Relaxed surfaces of BaSF (Cmce)

Miller indices refer to the conventional cell with roughly a = 13.8 Å, b = 6.4 Å, c = 6.4 Å. A slab's termination, or an adsorbate's site, needn't be the most stable one. Unless it was free, the lattice is the bulk crystal's, which may come from another functional.

A (311) slab (16 Ba, 16 F and 16 S atoms), relaxed in r2SCAN:
48
Lattice="8.9956 0 0 2.2396 9.7675 0 0 0 27.2127" pbc="T T F"
S 6.741 8.787 7.389
F 2.26 3.435 8.093
F 6.739 3.55 8.223
Ba 2.33 0.788 8.687
Ba 6.635 0.849 8.69
S 3.255 7.634 8.828
S 10.132 7.629 8.783
Ba 9.064 4.541 8.89
Ba 4.438 4.613 8.901
S 6.72 8.293 9.44
F 9.011 1.897 9.474
F 4.455 2.065 9.593
S 2.246 5.299 11.247
F 2.203 0.555 11.303
F 6.779 0.6 11.255
S 7.809 4.691 11.847
Ba 4.458 7.712 11.786
Ba 9.013 7.711 11.758
S 5.695 4.684 11.87
Ba 4.491 1.548 12.209
Ba 8.989 1.613 12.211
S 2.264 3.851 12.789
F 6.762 8.703 12.805
F 2.211 8.777 12.791
S 6.719 2.362 14.423
F 9.012 7.204 14.422
F 4.461 7.278 14.408
Ba 8.99 4.601 15.002
Ba 4.492 4.665 15.004
S 3.288 1.53 15.343
S 1.174 1.523 15.366
Ba 6.765 8.269 15.427
Ba 2.21 8.27 15.455
F 6.78 5.658 15.909
S 6.737 0.915 15.965
F 2.205 5.613 15.958
F 4.529 4.149 17.619
F 8.968 4.317 17.739
S 4.503 7.688 17.773
Ba 4.546 1.601 18.312
Ba 8.915 1.673 18.322
S 7.968 8.347 18.385
S 10.087 8.352 18.43
Ba 2.348 5.364 18.523
Ba 6.653 5.425 18.525
F 2.244 2.664 18.99
F 6.723 2.779 19.12
S 4.482 7.194 19.824

A (110) slab (8 Ba, 8 F and 8 S atoms), relaxed in r2SCAN:
24
Lattice="6.3565 0 0 0 7.7469 0 0 0 26.2103" pbc="T T F"
S 4.028 7.612 7.93
Ba 0.038 1.931 8.135
F 1.432 3.846 8.94
F 4.906 3.763 8.9
S 2.484 0.23 9.34
Ba 6.287 5.812 9.652
Ba 3.163 3.213 10.746
S 5.628 0.96 10.997
F 4.74 5.179 11.647
F 1.543 5.207 11.7
S 0.747 1.621 12.356
Ba 3.143 7.168 12.494
Ba 6.321 4.501 13.717
S 3.926 2.301 13.854
F 4.722 6.463 14.511
F 1.562 6.491 14.563
S 2.45 2.963 15.213
Ba 6.341 0.709 15.465
Ba 3.109 5.858 16.558
S 5.663 3.693 16.871
F 4.61 0.076 17.27
F 1.728 0.159 17.31
Ba 3.217 1.992 18.075
S 0.85 4.057 18.28

A (111) slab (12 Ba, 12 F and 12 S atoms), relaxed in r2SCAN with the first 15 atoms held:
36
Lattice="7.7469 0 0 2.615 8.6072 0 0 0 29.6637" pbc="T T F"
S 9.361 6.559 12.186
S 7.44 1.337 13.192
S 8.054 3.358 13.192
F 3.885 3.538 14.244
S 8.747 6.743 14.198
F 5.169 7.807 14.283
Ba 4.547 0.966 14.705
Ba 5.855 5.269 14.705
Ba 1.892 4.119 15.965
Ba 3.2 8.423 15.965
F 2.578 1.582 16.387
F 3.862 5.85 16.426
S 6.746 2.646 16.472
S 7.44 6.031 17.478
S 8.054 8.052 17.478
S 1.722 3.611 8.838
S 0.983 1.967 9.94
F 6.595 7.395 10.18
F 5.245 3.057 10.321
Ba 5.787 0.635 10.476
Ba 7.111 4.782 10.452
Ba 3.133 3.662 11.651
Ba 4.58 8.04 11.705
F 5.12 5.515 12.125
F 3.875 1.12 12.182
S 6.093 2.943 18.486
F 2.462 3.938 18.516
F 4.065 8.191 18.57
Ba 3.312 1.5 19.027
Ba 4.391 5.599 18.975
Ba 7.122 0.335 20.15
Ba 8.297 4.417 20.229
F 2.255 6.363 20.335
F 1.206 2.038 20.442
S 5.075 3.371 21.209
S 4.749 1.372 21.799

A (201) slab (24 Ba, 24 F and 24 S atoms), relaxed in r2SCAN:
72
Lattice="10.0209 0 0 -4.0432 12.0714 0 0 0 28.865" pbc="T T F"
S 4.671 10.688 7.82
S 4.064 8.722 8.019
S 6.815 5.666 8.267
Ba 3.648 4.484 8.493
Ba 1.382 10.5 8.471
F -1.088 11.119 8.539
F 1.892 2.577 8.583
F 1.153 5.277 8.629
Ba -0.743 3.466 8.702
F -0.121 8.464 8.699
Ba -2.681 8.86 8.719
S 6.68 1.369 8.969
S 3.553 8.396 10.024
S 5.354 2.426 10.249
Ba 2.433 0.793 10.379
Ba 0.473 6.838 10.574
F -0.095 1.682 10.76
F -3.127 10.607 10.786
F -0.969 4.612 10.963
F -2.07 7.695 10.999
Ba 4.418 11.585 11.028
Ba 6.515 5.477 11.214
S 3.273 5.325 11.493
S 1.169 11.264 11.517
S 2.853 3.499 12.486
S 0.772 9.461 12.542
Ba -2.503 9.276 13.026
Ba -0.385 3.129 13.061
F 8.044 1.008 13.209
F 4.942 10.097 13.189
F 7.082 3.961 13.302
F 5.987 7.103 13.312
Ba 5.482 1.804 13.421
Ba 3.455 7.887 13.449
S 2.674 0.194 13.724
S 0.704 6.166 13.835
S -0.726 7.238 14.972
S 1.348 1.138 15.082
Ba 6.545 5.516 15.356
Ba 4.518 11.599 15.385
F 4.013 6.301 15.494
F 2.917 9.443 15.504
F 6 0.324 15.597
F 5.057 3.307 15.616
Ba 0.364 10.275 15.745
Ba 2.482 4.128 15.78
S -0.793 3.942 16.263
S -2.875 9.904 16.322
S 8.832 2.138 17.289
S 6.726 8.078 17.314
Ba 3.484 7.928 17.592
Ba 5.582 1.819 17.777
F 2.049 5.709 17.807
F 0.947 8.792 17.842
F 3.106 2.797 18.02
F 0.074 11.722 18.046
Ba -0.494 6.566 18.231
Ba 1.59 0.539 18.426
S 4.645 10.98 18.558
S 6.451 5.004 18.776
S 3.319 12.035 19.839
Ba 2.659 4.545 20.087
F 0.099 4.94 20.107
Ba 0.721 9.939 20.103
F -1.176 8.126 20.177
F -1.913 10.828 20.223
F 1.067 2.285 20.267
Ba 8.618 2.904 20.334
Ba 6.351 8.92 20.313
S 3.185 7.738 20.538
S 5.938 4.686 20.782
S 5.329 2.721 20.986

A (310) slab (12 Ba, 12 F and 12 S atoms), relaxed in r2SCAN:
36
Lattice="6.3565 0 0 0 11.8763 0 0 0 26.1524" pbc="T T F"
S 5.243 3.14 7.468
Ba 0.098 0.459 8.347
F 1.548 10.163 8.486
F 5.021 10.17 8.485
Ba 0.097 8.099 8.746
S 0.107 3.543 9.147
S 3.973 6.241 9.676
Ba 3.33 3.079 9.961
F 1.803 0.802 10.264
F 4.798 0.756 10.259
Ba 3.265 10.474 10.45
S 2.447 7.269 10.723
S 5.679 8.662 11.727
Ba 6.279 5.464 11.893
F 1.621 3.461 12.107
F 4.68 3.353 12.204
Ba 0.049 1.3 12.295
S 0.797 9.931 12.557
S 3.975 11.263 13.595
F 1.502 5.965 13.948
Ba 3.227 8.018 13.857
F 4.799 5.857 14.045
Ba 3.101 3.854 14.259
S 2.501 0.656 14.425
S 5.625 2.048 15.429
Ba 0.086 10.72 15.703
F 4.981 8.515 15.888
F 1.62 8.562 15.893
Ba 0.151 6.239 16.191
S 0.795 3.077 16.476
S 3.285 5.774 17.006
Ba 3.275 1.219 17.407
F 1.843 11.024 17.668
F 4.726 11.031 17.666
Ba 3.276 8.859 17.805
S 2.065 6.178 18.685

A (312) slab (20 Ba, 20 F and 20 S atoms), relaxed in r2SCAN:
60
Lattice="10.0209 0 0 1.9457 11.7159 0 0 0 27.9486" pbc="T T F"
F 6.28 1.628 8.039
Ba 3.787 2.169 8.314
S 5.247 10.979 8.764
S 7.436 8.001 8.921
S 0.884 3.382 8.998
Ba 7.696 3.525 9.151
Ba 8.465 11.026 9.232
F 5.178 4.059 9.265
F 10.957 10.234 9.268
S 8.762 6.53 9.491
Ba 0.638 0.317 10.21
F 8.129 1.255 10.369
Ba 1.415 7.957 10.378
F 3.763 7.096 10.632
S 0.999 4.284 10.907
Ba 5.432 8.982 11.23
S 3.369 1.781 11.458
F 7.03 3.939 11.607
Ba 4.446 4.849 11.611
F 2.905 9.842 11.56
S 4.819 0.324 11.881
S 8.702 9.046 11.857
Ba 8.503 5.858 12.693
F 6.01 6.668 12.726
F 10.032 0.832 12.787
Ba 7.53 1.702 12.939
S 9.174 10.132 13.584
S 1.258 7.263 13.67
Ba 1.487 2.768 13.857
F 4.928 9.422 13.887
F 8.995 3.633 14.062
Ba 2.416 10.287 14.092
S 2.645 5.792 14.278
S 4.75 2.923 14.365
Ba 6.394 11.353 15.01
F 1.946 0.507 15.162
F 7.914 6.387 15.222
Ba 5.421 7.197 15.256
S 7.159 1.015 16.068
S 5.222 4.009 16.091
Ba 9.478 8.206 16.338
F 6.893 9.116 16.341
F 0.998 3.214 16.389
S 10.555 11.274 16.49
Ba 8.492 4.074 16.719
S 2.903 8.771 17.042
F 10.161 5.959 17.316
F 3.849 0.085 17.58
Ba 2.487 5.098 17.571
Ba 1.319 1.023 17.738
S 5.161 6.525 18.457
Ba 5.458 2.029 18.717
F 2.967 2.822 18.68
F 8.746 8.996 18.684
Ba 6.227 9.53 18.798
S 6.488 5.054 19.027
S 3.019 9.673 18.95
S 8.677 2.076 19.184
Ba 10.137 10.886 19.634
F 7.644 11.427 19.91

A (100) slab (8 Ba, 8 F and 8 S atoms), relaxed in r2SCAN:
24
Lattice="6.3565 0 0 0 6.3653 0 0 0 29.9259" pbc="T T F"
S 1.988 1.117 7.901
S 3.211 6.259 9.116
Ba 3.174 2.988 10.013
Ba 0.117 6.3 10.012
F 4.832 4.609 11.338
F 4.924 1.544 11.441
F 1.526 4.571 11.434
F 1.573 1.57 11.508
Ba 3.213 6.24 12.756
Ba 0.001 3.104 12.989
S 0.737 0.647 14.935
S 3.917 2.333 14.937
S 2.423 3.829 14.97
S 5.601 5.516 14.969
Ba 3.159 6.286 16.917
Ba 6.304 3.057 17.149
F 1.588 4.753 18.397
F 1.635 1.389 18.471
F 4.594 4.727 18.465
F 4.686 1.426 18.567
Ba 3.044 3.118 19.893
Ba 6.344 6.171 19.892
S 6.307 3.076 20.789
S 1.173 4.3 22.004
